Relaxed structures from a DFT study of SiH3SiH2 adsorbed on Mo(110) precovered with 4.5 N(CH3)2 per nm²

They can include metastable forms and reference structures, such as a clean host or a free molecule. Learned potentials proposed many of the starting structures, and made any amorphous part.

A slab (C10H35Mo64N5Si2), relaxed in rev-vdW-DF2 with the first 32 atoms held:
116
Lattice="10.9074 0 0 -3.6358 10.2836 0 0 0 25" pbc="T T F"
Mo 0 0 6
Mo 2.727 0 6
Mo 5.454 0 6
Mo 8.181 0 6
Mo -0.909 2.571 6
Mo 1.818 2.571 6
Mo 4.545 2.571 6
Mo 7.272 2.571 6
Mo -1.818 5.142 6
Mo 0.909 5.142 6
Mo 3.636 5.142 6
Mo 6.363 5.142 6
Mo -2.727 7.713 6
Mo 0 7.713 6
Mo 2.727 7.713 6
Mo 5.454 7.713 6
Mo 0.909 1.285 8.226
Mo 3.636 1.285 8.226
Mo 6.363 1.285 8.226
Mo 9.089 1.285 8.226
Mo 0 3.856 8.226
Mo 2.727 3.856 8.226
Mo 5.454 3.856 8.226
Mo 8.181 3.856 8.226
Mo -0.909 6.427 8.226
Mo 1.818 6.427 8.226
Mo 4.545 6.427 8.226
Mo 7.272 6.427 8.226
Mo -1.818 8.998 8.226
Mo 0.909 8.998 8.226
Mo 3.636 8.998 8.226
Mo 6.363 8.998 8.226
Mo 1.788 2.555 10.409
Mo 4.54 2.581 10.445
Mo 0.898 5.135 10.438
Mo 3.642 5.143 10.442
Mo 2.736 7.719 10.432
Mo 5.474 7.739 10.436
Mo 1.827 10.264 10.448
Mo 7.24 2.592 10.475
Mo 9.972 2.598 10.494
Mo -1.797 5.13 10.46
Mo 6.392 5.106 10.503
Mo -2.72 7.705 10.474
Mo -0.018 7.718 10.505
Mo -3.605 10.261 10.47
Mo -0.935 10.281 10.473
Mo 4.563 10.272 10.455
Mo 3.683 1.26 12.513
Mo 6.376 1.286 12.535
Mo 9.096 1.285 12.527
Mo 2.692 3.785 12.566
Mo 4.546 6.367 12.553
Mo 7.285 6.421 12.553
Mo 1.015 8.982 12.589
Mo 0.886 1.261 12.678
Mo -0.069 3.833 12.675
Mo 1.801 6.445 12.664
Mo -0.853 6.51 12.664
Mo 3.657 8.994 12.678
Mo 6.326 8.977 12.697
Mo 5.404 3.923 12.782
Mo -1.84 9.077 12.837
Mo 8.136 3.833 12.953
H 1.312 2.957 13.698
Si 3.232 5.263 14.443
N 1.649 0.351 14.511
H 3.791 0.787 14.504
N -1.184 3.792 14.541
H 1.846 6.379 14.48
N -1.227 7.753 14.464
N 4.927 8.951 14.502
H 6.121 1.405 14.635
N 6.548 3.558 14.59
H 9.748 1.669 14.72
H 8.034 0.694 14.782
H 0.681 8.698 14.826
H 8.159 6.351 14.866
H 5.365 6.92 14.909
H -0.647 5.787 14.991
C 2.84 0.996 15.081
H 2.7 2.081 15.224
C 6.186 2.313 15.277
C 9.739 2.579 15.345
H 6.603 5.56 15.276
C -2.38 7.309 15.273
H 7.7 8.023 15.252
H 7.071 9.991 15.313
C 5.066 7.835 15.437
C -0.141 8.168 15.362
C 4.504 10.057 15.365
C -0.752 4.822 15.489
C 0.771 0.078 15.659
H 5.183 2.417 15.735
C 6.551 4.548 15.674
H 3.521 9.831 15.829
H -0.242 2.546 15.945
H 0.245 4.554 15.884
H 0.343 7.308 15.858
H 8.885 2.54 16.046
H 4.107 7.644 15.957
H 3.113 0.564 16.063
H 6.9 2.062 16.085
H -0.511 8.849 16.145
H 5.819 8.063 16.221
H 5.223 10.232 16.192
H 0.621 0.986 16.264
H 5.627 4.474 16.275
H -2.1 7.118 16.326
H -2.412 9.618 16.336
H 7.401 4.377 16.363
H -1.439 4.911 16.353
Si 3.021 5.104 16.798
H 2.905 3.668 17.225
H 1.789 5.809 17.287
H 4.169 5.679 17.571

A slab (C10H35Mo64N5Si2), relaxed in rev-vdW-DF2 with the first 32 atoms held:
116
Lattice="10.9074 0 0 -3.6358 10.2836 0 0 0 25" pbc="T T F"
Mo 0 0 6
Mo 2.727 0 6
Mo 5.454 0 6
Mo 8.181 0 6
Mo -0.909 2.571 6
Mo 1.818 2.571 6
Mo 4.545 2.571 6
Mo 7.272 2.571 6
Mo -1.818 5.142 6
Mo 0.909 5.142 6
Mo 3.636 5.142 6
Mo 6.363 5.142 6
Mo -2.727 7.713 6
Mo 0 7.713 6
Mo 2.727 7.713 6
Mo 5.454 7.713 6
Mo 0.909 1.285 8.226
Mo 3.636 1.285 8.226
Mo 6.363 1.285 8.226
Mo 9.089 1.285 8.226
Mo 0 3.856 8.226
Mo 2.727 3.856 8.226
Mo 5.454 3.856 8.226
Mo 8.181 3.856 8.226
Mo -0.909 6.427 8.226
Mo 1.818 6.427 8.226
Mo 4.545 6.427 8.226
Mo 7.272 6.427 8.226
Mo -1.818 8.998 8.226
Mo 0.909 8.998 8.226
Mo 3.636 8.998 8.226
Mo 6.363 8.998 8.226
Mo 1.797 2.546 10.411
Mo 4.534 2.577 10.435
Mo 0.906 5.122 10.448
Mo 3.637 5.143 10.436
Mo 5.462 7.745 10.431
Mo 8.17 7.708 10.449
Mo 7.243 2.597 10.465
Mo 9.975 2.589 10.483
Mo -1.801 5.132 10.478
Mo 6.381 5.108 10.492
Mo 0.002 7.717 10.49
Mo 2.705 7.736 10.472
Mo -3.613 10.263 10.464
Mo -0.899 10.256 10.486
Mo 1.821 10.269 10.45
Mo 4.552 10.271 10.463
Mo 3.717 1.27 12.516
Mo 6.365 1.312 12.524
Mo 9.082 1.293 12.546
Mo 4.545 6.388 12.547
Mo 2.723 3.79 12.564
Mo 1.772 6.441 12.645
Mo -0.946 6.451 12.566
Mo 7.266 6.476 12.554
Mo 0.872 1.251 12.671
Mo -0.014 3.814 12.667
Mo 3.659 9.041 12.692
Mo 6.334 8.959 12.678
Mo -1.769 9.091 12.695
Mo 5.449 3.95 12.76
Mo 8.189 3.807 12.913
Mo 0.983 8.954 12.921
H 1.353 2.927 13.689
N 1.704 0.232 14.44
Si 3.243 5.303 14.436
N 6.678 3.841 14.55
N -1.142 4.026 14.502
H 1.871 6.355 14.487
N 5.019 9.133 14.487
H 3.649 1.306 14.566
H -1.503 6.139 14.603
H 8.402 0.975 14.657
H 6.302 1.753 14.782
N 0.891 8.938 14.928
H 7.061 5.902 14.969
H 5.186 7.08 14.968
C 2.732 1.014 15.144
H -0.716 2.037 15.066
H 7.288 9.445 15.075
H 2.588 10.121 15.077
C -1 5.314 15.173
C 8.603 0.078 15.284
H 0.06 5.548 15.347
H -0.856 7.835 15.332
C 6.406 2.67 15.389
H 2.301 1.955 15.53
C -0.825 3.022 15.528
C 6.734 4.976 15.477
C 5.161 8.052 15.474
C -2.785 9.998 15.515
C 1.914 9.565 15.73
C 0.057 8.172 15.83
H 9.524 0.238 15.855
H 5.454 2.796 15.939
H 5.745 5.179 15.926
H 7.79 0.05 16.028
H 3.151 0.449 15.991
H 0.133 3.272 16.023
H 7.212 2.491 16.128
H 6.087 8.163 16.074
H 0.481 0.536 16.159
H -1.521 5.342 16.151
H 0.614 7.298 16.223
H 4.313 8.052 16.182
H -2.225 9.31 16.171
H 9.3 2.986 16.312
H 7.438 4.766 16.303
H 2.496 8.801 16.284
H 1.486 10.257 16.488
H -0.223 8.782 16.713
Si 3.081 5 16.769
H 3.645 3.672 17.18
H 1.647 5.019 17.211
H 3.8 6.036 17.583

A slab (C10H35Mo64N5Si2), relaxed in rev-vdW-DF2 with the first 32 atoms held:
116
Lattice="10.9074 0 0 -3.6358 10.2836 0 0 0 25" pbc="T T F"
Mo 0 0 6
Mo 2.727 0 6
Mo 5.454 0 6
Mo 8.181 0 6
Mo -0.909 2.571 6
Mo 1.818 2.571 6
Mo 4.545 2.571 6
Mo 7.272 2.571 6
Mo -1.818 5.142 6
Mo 0.909 5.142 6
Mo 3.636 5.142 6
Mo 6.363 5.142 6
Mo -2.727 7.713 6
Mo 0 7.713 6
Mo 2.727 7.713 6
Mo 5.454 7.713 6
Mo 0.909 1.285 8.226
Mo 3.636 1.285 8.226
Mo 6.363 1.285 8.226
Mo 9.089 1.285 8.226
Mo 0 3.856 8.226
Mo 2.727 3.856 8.226
Mo 5.454 3.856 8.226
Mo 8.181 3.856 8.226
Mo -0.909 6.427 8.226
Mo 1.818 6.427 8.226
Mo 4.545 6.427 8.226
Mo 7.272 6.427 8.226
Mo -1.818 8.998 8.226
Mo 0.909 8.998 8.226
Mo 3.636 8.998 8.226
Mo 6.363 8.998 8.226
Mo 1.774 2.569 10.448
Mo 9.987 2.566 10.428
Mo 0.936 5.134 10.427
Mo 3.643 5.157 10.441
Mo 6.359 5.15 10.444
Mo 2.726 7.732 10.44
Mo 1.836 10.262 10.437
Mo 4.551 2.571 10.472
Mo 7.245 2.582 10.473
Mo -1.776 5.123 10.458
Mo -0.02 7.728 10.495
Mo 8.156 7.743 10.479
Mo 5.458 7.757 10.454
Mo -3.599 10.244 10.508
Mo -0.889 10.273 10.453
Mo 4.542 10.273 10.493
Mo 3.64 1.236 12.543
Mo 9.131 1.279 12.519
Mo 8.193 3.881 12.514
Mo -0.883 6.396 12.545
Mo 7.237 6.443 12.54
Mo 0.908 1.262 12.551
Mo 2.723 3.803 12.572
Mo 4.558 6.379 12.561
Mo 6.359 1.422 12.708
Mo 5.44 3.877 12.724
Mo 1.781 6.477 12.652
Mo 0.918 8.979 12.697
Mo 3.612 9.111 12.673
Mo -0.019 3.87 12.876
Mo -1.829 8.964 12.923
Mo 6.313 8.98 12.914
H 2.621 3.843 14.423
N 6.198 2.863 14.514
H 8.337 3.355 14.521
Si 3.266 5.386 14.471
H 1.809 6.295 14.486
H 7.887 6.357 14.528
N -0.248 9.173 14.52
N 4.756 9.338 14.524
H 3.203 1.032 14.63
H 8.816 1.182 14.62
N 7.67 8.529 14.577
N -0.06 3.746 14.885
H 1.036 1.947 14.966
C 7.408 3.391 15.149
H -0.112 7.143 15.089
C 3.56 0.155 15.226
C 8.306 0.358 15.181
C 7.626 7.208 15.216
H 4.665 7.344 15.196
H 0.253 0.221 15.29
H 4.228 2.589 15.278
H -1.173 5.479 15.28
H 7.257 0.661 15.354
H 4.612 0.295 15.517
H 7.247 4.415 15.526
C -0.002 8.136 15.531
C 0.534 2.664 15.638
C 5.244 2.778 15.631
C 4.44 8.354 15.566
H 6.649 7.003 15.681
C -3.273 9.493 15.683
C -0.584 4.726 15.815
H 3.364 8.395 15.829
H 1.03 8.209 15.929
H 7.706 2.768 16.02
H -2.506 7.125 16.001
H 2.941 0.216 16.145
H 8.826 0.353 16.16
H -0.225 2.127 16.245
H 5.244 3.734 16.189
H 1.311 3.042 16.334
H -2.353 9.432 16.287
H 5.544 1.994 16.356
H 0.229 5.237 16.37
H -0.693 8.247 16.39
H 6.795 9.282 16.367
H 5.011 8.537 16.498
H -1.239 4.244 16.571
Si 3.314 5.44 16.849
H 4.66 5.851 17.367
H 2.319 6.423 17.393
H 3.004 4.113 17.474

A slab (C10H35Mo64N5Si2), relaxed in rev-vdW-DF2 with the first 32 atoms held:
116
Lattice="10.9074 0 0 -3.6358 10.2836 0 0 0 25" pbc="T T F"
Mo 0 0 6
Mo 2.727 0 6
Mo 5.454 0 6
Mo 8.181 0 6
Mo -0.909 2.571 6
Mo 1.818 2.571 6
Mo 4.545 2.571 6
Mo 7.272 2.571 6
Mo -1.818 5.142 6
Mo 0.909 5.142 6
Mo 3.636 5.142 6
Mo 6.363 5.142 6
Mo -2.727 7.713 6
Mo 0 7.713 6
Mo 2.727 7.713 6
Mo 5.454 7.713 6
Mo 0.909 1.285 8.226
Mo 3.636 1.285 8.226
Mo 6.363 1.285 8.226
Mo 9.089 1.285 8.226
Mo 0 3.856 8.226
Mo 2.727 3.856 8.226
Mo 5.454 3.856 8.226
Mo 8.181 3.856 8.226
Mo -0.909 6.427 8.226
Mo 1.818 6.427 8.226
Mo 4.545 6.427 8.226
Mo 7.272 6.427 8.226
Mo -1.818 8.998 8.226
Mo 0.909 8.998 8.226
Mo 3.636 8.998 8.226
Mo 6.363 8.998 8.226
Mo 10.888 0.006 10.433
Mo -0.91 2.59 10.443
Mo 1.817 2.593 10.427
Mo 4.525 2.578 10.45
Mo -0.895 10.269 10.447
Mo 4.536 10.265 10.407
Mo 7.252 2.602 10.499
Mo 3.66 5.127 10.5
Mo 6.397 5.126 10.51
Mo 0.917 5.16 10.457
Mo 9.076 5.151 10.473
Mo -2.724 7.706 10.481
Mo 0.006 7.689 10.464
Mo 2.73 7.718 10.457
Mo 5.449 7.712 10.466
Mo 1.83 10.266 10.462
Mo 6.336 1.306 12.546
Mo 4.502 6.423 12.545
Mo -1.71 9.008 12.537
Mo 0.981 1.236 12.577
Mo 9.041 1.224 12.594
Mo 3.66 1.304 12.556
Mo -0.044 3.77 12.579
Mo 6.313 9.026 12.608
Mo 8.158 3.839 12.748
Mo 2.763 3.884 12.682
Mo -0.871 6.378 12.713
Mo 1.769 6.352 12.669
Mo 7.305 6.528 12.668
Mo 0.973 9.022 12.662
Mo 3.6 8.953 12.686
Mo 5.501 3.783 12.946
H 9.304 0.881 14.389
H 0.904 1.082 14.408
Si -0.457 2.167 14.475
N 3.902 3.643 14.538
N 0.435 6.152 14.469
H -1.497 7.112 14.503
N 6.828 8.159 14.479
N 2.306 9.008 14.511
N 7.056 3.9 14.611
H 5.587 0.815 14.708
H 3.436 1.512 14.693
H 4.849 7.53 14.822
H -2.146 9.095 14.759
H 7.089 6.013 14.935
H 7.325 1.828 14.97
H 2.697 6.981 15.039
H 1.341 4.333 15.058
H 4.416 5.624 15.076
C -0.478 7.102 15.061
H -0.127 8.146 15.071
C 3.582 2.435 15.304
C -3.035 8.735 15.321
C 2.131 10.205 15.331
C 5.686 7.978 15.377
C 7.21 2.764 15.523
C 4.068 4.696 15.547
C 0.714 5.129 15.481
C 7.302 5.071 15.462
C 2.496 7.948 15.513
H 2.627 2.561 15.848
H 8.36 5.083 15.788
H 5.343 8.953 15.775
H 7.492 9.63 15.847
H -0.218 4.676 15.858
H 6.65 0.096 15.977
H 4.366 2.198 16.047
H 1.242 10.107 15.991
H 8.121 2.893 16.14
H 3.136 4.905 16.096
H -0.793 6.794 16.074
H -2.691 8.021 16.096
H 6.359 2.692 16.227
H 5.934 7.328 16.241
H 1.609 7.855 16.166
H 3.338 8.202 16.18
H 4.819 4.385 16.295
H 1.234 5.594 16.34
H 6.68 5.049 16.377
Si -0.405 1.956 16.843
H 9.578 0.868 17.308
H 0.974 1.599 17.319
H -0.805 3.2 17.578

A slab (C10H30Mo64N5), relaxed in rev-vdW-DF2 with the first 32 atoms held:
109
Lattice="10.9074 0 0 -3.6358 10.2836 0 0 0 25" pbc="T T F"
Mo 0 0 6
Mo 2.727 0 6
Mo 5.454 0 6
Mo 8.181 0 6
Mo -0.909 2.571 6
Mo 1.818 2.571 6
Mo 4.545 2.571 6
Mo 7.272 2.571 6
Mo -1.818 5.142 6
Mo 0.909 5.142 6
Mo 3.636 5.142 6
Mo 6.363 5.142 6
Mo -2.727 7.713 6
Mo 0 7.713 6
Mo 2.727 7.713 6
Mo 5.454 7.713 6
Mo 0.909 1.285 8.226
Mo 3.636 1.285 8.226
Mo 6.363 1.285 8.226
Mo 9.089 1.285 8.226
Mo 0 3.856 8.226
Mo 2.727 3.856 8.226
Mo 5.454 3.856 8.226
Mo 8.181 3.856 8.226
Mo -0.909 6.427 8.226
Mo 1.818 6.427 8.226
Mo 4.545 6.427 8.226
Mo 7.272 6.427 8.226
Mo -1.818 8.998 8.226
Mo 0.909 8.998 8.226
Mo 3.636 8.998 8.226
Mo 6.363 8.998 8.226
Mo 9.99 2.558 10.42
Mo 6.368 5.153 10.448
Mo 1.845 10.277 10.418
Mo 1.779 2.588 10.482
Mo 4.558 2.568 10.464
Mo 7.258 2.583 10.466
Mo -1.785 5.124 10.467
Mo 0.906 5.139 10.451
Mo 3.652 5.128 10.45
Mo -0.028 7.741 10.469
Mo 2.709 7.726 10.455
Mo 5.426 7.718 10.463
Mo 8.153 7.751 10.51
Mo -3.602 10.245 10.503
Mo -0.894 10.267 10.48
Mo 4.549 10.257 10.488
Mo 3.645 1.249 12.518
Mo 9.104 1.301 12.518
Mo -0.934 6.439 12.548
Mo 1.835 6.42 12.502
Mo 0.914 1.278 12.553
Mo 2.757 3.852 12.58
Mo 8.258 3.86 12.553
Mo 4.587 6.388 12.574
Mo 7.248 6.445 12.566
Mo 6.382 1.34 12.695
Mo 5.434 3.853 12.671
Mo 0.896 8.94 12.675
Mo 3.581 9.069 12.661
Mo 0.01 3.876 12.866
Mo -1.797 8.99 12.937
Mo 6.335 8.985 12.925
N 5.997 2.702 14.452
N -0.201 8.633 14.532
N 4.676 8.833 14.51
H 8.074 3.158 14.626
N -3.18 9.253 14.61
H 0.315 1.132 14.675
H 2.536 4.313 14.679
H -0.62 6.497 14.662
H 4.765 6.667 14.702
N 0.426 3.959 14.844
H 3.976 2.246 14.895
H 8.368 0.608 15.03
H 3.473 0.351 15.183
C 7.144 3.144 15.24
H 1.021 6.991 15.201
H 7.731 7.201 15.181
C -0.04 7.316 15.157
C 4.427 7.586 15.248
C 0.468 0.247 15.34
C 4.905 2.529 15.416
C 1.754 3.957 15.405
H 3.358 7.475 15.505
C 4.443 9.924 15.47
H 9.379 4.297 15.56
C 7.734 8.203 15.642
C 0.072 9.636 15.567
H 6.974 4.142 15.688
H 2.056 2.956 15.773
H 3.373 9.988 15.754
H 1.404 0.386 15.904
C -0.565 3.911 15.91
H 1.138 9.62 15.864
H 4.704 3.475 15.959
H 10.54 0.303 16.061
H 7.374 2.431 16.06
H 5.157 1.754 16.166
H -0.432 7.315 16.195
H 5.01 7.545 16.191
H -0.716 2.883 16.303
H 1.843 4.672 16.251
H -2.284 8.287 16.292
H 6.849 8.299 16.295
H 5.022 9.764 16.403
H -0.529 9.454 16.481
H -0.241 4.541 16.763
